Relaxed structures: CuPd(110) on HfSiO4(100) (zircon structure)

The metal film is strained to fit the substrate, and the learned potential PET-MAD placed it. DFT then relaxed the substrate's upper half and the film's two nearest planes, with the rest of the film rigid.

The substrate's slab alone (12 Hf, 48 O and 12 Si atoms), relaxed in r2SCAN+rVV10:
72
Lattice="5.9641 0 0 0 13.1332 0 0 0 28.0741" pbc="T T F"
O 2.48 1.641 5.5
O 3.483 4.925 5.5
O 2.48 8.208 5.5
O 3.483 11.491 5.5
O 4.838 0.458 6.553
Si 3.689 1.641 6.557
O 4.838 2.825 6.553
O 1.126 3.742 6.553
Si 2.274 4.925 6.557
O 1.126 6.108 6.553
O 4.838 7.025 6.553
Si 3.689 8.208 6.557
O 4.838 9.391 6.553
O 1.126 10.308 6.553
Si 2.274 11.491 6.557
O 1.126 12.674 6.553
Hf 0.808 1.641 6.723
Hf 5.156 4.925 6.723
Hf 0.808 8.208 6.723
Hf 5.156 11.491 6.723
O 2.705 1.641 7.901
O 3.259 4.925 7.901
O 2.705 8.208 7.901
O 3.259 11.492 7.901
O 0.346 1.642 8.747
O 5.618 4.925 8.747
O 0.346 8.208 8.747
O 5.618 11.492 8.747
O 4.144 0.427 9.956
Hf 2.237 1.642 9.956
Si 5.219 1.642 9.956
O 4.144 2.856 9.956
O 1.82 3.711 9.956
Si 0.746 4.925 9.956
Hf 3.728 4.925 9.956
O 1.82 6.139 9.956
O 4.144 6.994 9.956
Hf 2.237 8.208 9.956
Si 5.219 8.208 9.956
O 4.144 9.423 9.956
O 1.82 10.277 9.956
Si 0.746 11.492 9.956
Hf 3.728 11.492 9.956
O 1.82 12.706 9.956
O 0.347 1.642 11.165
O 5.617 4.925 11.165
O 0.347 8.208 11.165
O 5.617 11.492 11.165
O 2.705 1.642 12.011
O 3.259 4.925 12.011
O 2.705 8.208 12.011
O 3.259 11.492 12.011
Hf 0.808 1.642 13.189
Hf 5.156 4.925 13.189
Hf 0.808 8.208 13.189
Hf 5.156 11.492 13.189
O 4.838 0.459 13.359
Si 3.689 1.642 13.354
O 4.838 2.825 13.358
O 1.125 3.742 13.358
Si 2.274 4.925 13.354
O 1.126 6.108 13.358
O 4.838 7.025 13.359
Si 3.689 8.208 13.354
O 4.838 9.391 13.358
O 1.125 10.308 13.358
Si 2.274 11.492 13.354
O 1.126 12.675 13.358
O 2.48 1.642 14.411
O 3.483 4.925 14.411
O 2.48 8.208 14.411
O 3.483 11.491 14.411

The strained film alone (24 Cu and 24 Pd atoms), relaxed in r2SCAN+rVV10:
48
Lattice="5.9641 0 0 0 13.1332 0 0 0 28.0741" pbc="T T F"
Pd 2.164 0.544 16.803
Pd 5.146 0.544 16.803
Cu 0.673 2.733 16.782
Cu 3.655 2.733 16.782
Pd 2.164 4.922 16.803
Pd 5.146 4.922 16.803
Cu 0.673 7.111 16.782
Cu 3.655 7.111 16.782
Pd 2.164 9.3 16.803
Pd 5.146 9.3 16.803
Cu 0.673 11.489 16.782
Cu 3.655 11.489 16.782
Cu 0.674 0.544 18.839
Cu 3.656 0.544 18.839
Pd 2.165 2.733 18.836
Pd 5.147 2.733 18.836
Cu 0.674 4.922 18.839
Cu 3.656 4.922 18.839
Pd 2.165 7.111 18.836
Pd 5.147 7.111 18.836
Cu 0.674 9.3 18.839
Cu 3.656 9.3 18.839
Pd 2.165 11.489 18.836
Pd 5.147 11.489 18.836
Pd 2.166 0.545 20.899
Pd 5.148 0.545 20.899
Cu 0.675 2.733 20.899
Cu 3.657 2.733 20.899
Pd 2.166 4.922 20.899
Pd 5.148 4.922 20.899
Cu 0.675 7.111 20.899
Cu 3.657 7.111 20.899
Pd 2.166 9.3 20.899
Pd 5.148 9.3 20.899
Cu 0.675 11.489 20.899
Cu 3.657 11.489 20.899
Cu 0.675 0.545 22.996
Cu 3.657 0.545 22.996
Pd 2.166 2.733 22.996
Pd 5.148 2.733 22.996
Cu 0.675 4.922 22.996
Cu 3.657 4.922 22.996
Pd 2.166 7.111 22.996
Pd 5.148 7.111 22.996
Cu 0.675 9.3 22.996
Cu 3.657 9.3 22.996
Pd 2.166 11.489 22.996
Pd 5.148 11.489 22.996
